Relaxed point defects in EuZrSi2O7 (C2)

Each is one defect in a periodic cell, named by the atoms that it adds and removes. Nearby atoms may have rearranged, and its site needn't be the most stable one. Unless it was free, the lattice is the bulk crystal's, which may come from another functional.

One Si vacancy (Eu8O56Si15Zr8, net moment 52 μB), relaxed in r2SCAN:
87
Lattice="5.3089 0 9.2602 7.0031 8.7587 0.0188 -7.0031 8.7587 -0.0188" pbc="T T T"
Zr 3.524 9.562 0.025
Eu 0.022 8.732 0.145
Eu 3.387 13.048 0.112
Eu 0.029 0.529 0.75
O 0.403 3.66 0.812
O -1.917 5.622 1.006
O -4.902 9.978 1.048
O 1.804 10.048 1.05
O -1.905 14.306 1.031
Eu 2.578 3.706 1.136
O -2.28 8.225 1.136
O 4.467 8.167 1.208
O 1.1 12.64 1.163
O -2.529 11.216 1.256
O 0.604 15.721 1.326
O 0.625 6.807 1.359
O 4.227 11.181 1.367
Si 4.538 6.734 1.996
Si -2.392 6.837 1.973
Si 1.178 11.244 1.994
O -0.291 10.582 2.332
O 3.042 15.177 2.334
O 2.997 6.25 2.442
Si 1.446 6.781 2.749
O 6.405 10.296 2.722
Si -1.806 11.148 2.679
Si 1.49 15.637 2.677
Si 4.993 11.071 2.801
O 2.393 2.756 3.417
O -1.542 6.828 3.36
O 5.421 6.847 3.363
O 1.959 11.327 3.409
O 8.484 8.285 3.508
O -1.709 12.538 3.541
O 1.441 8.184 3.594
O -2.419 9.95 3.604
O 5.013 12.509 3.623
O 0.886 5.553 3.671
O 4.205 9.965 3.74
O 0.936 14.442 3.653
Zr 2.632 1.08 4.382
Zr -0.926 5.194 4.629
Eu 6.115 8.8 4.636
Zr 6.156 5.286 4.664
Zr 2.509 9.639 4.712
Eu -0.957 8.693 4.838
Eu 2.567 13.158 4.817
Eu 2.534 4.379 4.953
O 7.905 10.037 5.569
O 4.345 14.44 5.648
O 4.373 5.669 5.65
O 3.601 8.22 5.748
O -3.213 8.275 5.708
O 0.745 10.116 5.706
O 7.243 12.608 5.821
O 0.291 12.705 5.827
O 3.345 2.401 5.94
O -0.183 6.779 5.951
O 6.785 6.866 6.012
O 3.279 11.248 5.995
Si 3.724 6.843 6.595
Si 7.282 11.151 6.57
Si 3.736 15.662 6.594
O 5.739 10.587 6.743
Si 0.267 11.326 6.721
O 2.187 15.125 6.842
O 2.207 6.198 6.871
O 5.71 2.159 7.094
Si 0.697 6.771 7.311
Si 4.273 11.197 7.278
Si 4.114 2.468 7.358
Si 7.661 6.735 7.391
O 3.866 3.947 8.005
O 4.534 6.998 7.964
O 0.922 8.206 8.012
O 8.088 11.174 7.973
O 4.561 12.608 8.01
O 4.546 15.662 7.999
O 1.151 11.316 8.065
O 7.705 8.164 8.229
O 3.765 10.033 8.274
O 7.062 5.569 8.359
O 10.643 10.028 8.385
O 7.097 14.433 8.36
Zr 5.15 5.219 9.187
Zr 1.896 9.584 9.195
Zr 5.156 14.119 9.235

One interstitial He atom (EuHeO7Si2Zr, net moment 7 μB), relaxed in r2SCAN with the lattice free:
12
Lattice="0.8786 0 -4.6415 -5.2541 -4.4702 9.2982 -10.5083 0 18.5964" pbc="T T T"
Si -2.399 -1.98 1.939
O -3.309 -0.573 5.748
O -4.815 -2.401 6.977
O -6.321 -0.573 8.207
Si -7.23 -1.98 12.016
O -7.822 -3.175 12.965
O -8.957 -1.994 15.275
He -10.069 -0.132 16.276
O -11.181 -1.994 17.276
Zr -10.508 -3.563 18.596
Eu -10.508 -0.082 18.596
O -12.316 -3.175 19.586

One O vacancy (Eu8O55Si16Zr8, net moment 56 μB), relaxed in r2SCAN:
87
Lattice="5.3089 0 9.2602 7.0031 8.7587 0.0188 -7.0031 8.7587 -0.0188" pbc="T T T"
Eu -3.501 4.416 0.011
Eu 3.509 4.397 0.013
Eu -0.014 8.698 0.099
O -1.697 5.678 1.033
O -5.261 10.017 0.994
O 1.725 10.055 0.988
O -1.764 14.429 1.002
O 1.039 3.815 1.104
O -2.451 8.225 1.112
O 4.528 8.231 1.129
O 1.048 12.621 1.138
O -2.802 11.248 1.274
O 4.213 11.249 1.288
O 0.695 15.635 1.286
Si 1.108 2.425 1.956
Si -2.4 6.833 1.953
Si 4.574 6.827 1.966
Si 1.109 11.214 1.954
O 3.043 6.27 2.281
O -0.425 10.66 2.29
O 6.576 10.652 2.323
O 3.069 15.024 2.257
Si 1.43 6.875 2.475
Si -1.957 11.205 2.646
Si 5.038 11.194 2.673
Si 1.545 15.581 2.652
O 1.947 2.496 3.326
O -1.611 6.894 3.347
O 5.417 6.873 3.345
O 1.946 11.242 3.328
O 0.838 5.678 3.499
O 1.619 8.202 3.508
O -1.884 12.609 3.467
O 5.097 12.596 3.497
O 1.636 16.98 3.482
O -2.58 10.037 3.594
O 4.41 10.021 3.611
O 0.92 14.423 3.612
Eu 2.631 4.462 4.535
Zr 2.659 0.909 4.621
Zr -0.842 5.286 4.591
Zr 6.148 5.287 4.627
Eu -0.833 8.766 4.61
Zr 2.642 9.622 4.609
Eu 6.144 8.769 4.664
Eu 2.646 13.124 4.654
O 0.89 10.042 5.63
O 4.381 14.422 5.64
O 0.22 3.861 5.724
O 4.394 5.644 5.659
O 7.908 10.044 5.655
O 3.717 8.221 5.781
O 0.198 12.618 5.766
O 3.688 16.995 5.77
O 3.362 2.531 5.88
O -0.126 6.861 5.897
O 6.857 6.86 5.945
O 3.357 11.221 5.937
Si 3.774 6.818 6.605
Si 0.265 11.208 6.576
Si 7.283 11.228 6.589
Si 3.759 15.587 6.588
O -1.275 10.676 6.923
O 5.75 10.684 6.927
O 2.238 6.284 6.958
O 2.222 15.055 6.967
Si 4.183 2.447 7.257
Si 0.697 6.823 7.28
Si 7.692 6.843 7.321
Si 4.213 11.189 7.301
O 4.611 6.852 7.986
O 1.104 11.245 7.954
O 8.114 11.285 7.97
O 4.605 15.632 7.96
O 4.243 3.844 8.11
O 0.76 8.229 8.104
O 7.736 8.251 8.135
O 4.26 12.596 8.13
O 10.557 10.04 8.224
O 7.068 14.418 8.248
O 7.064 5.705 8.315
O 3.618 10.017 8.273
Zr 5.298 5.207 9.227
Zr 1.809 9.662 9.232
Eu 12.293 8.772 9.273
Zr 8.804 9.673 9.256
Zr 5.3 14.042 9.254
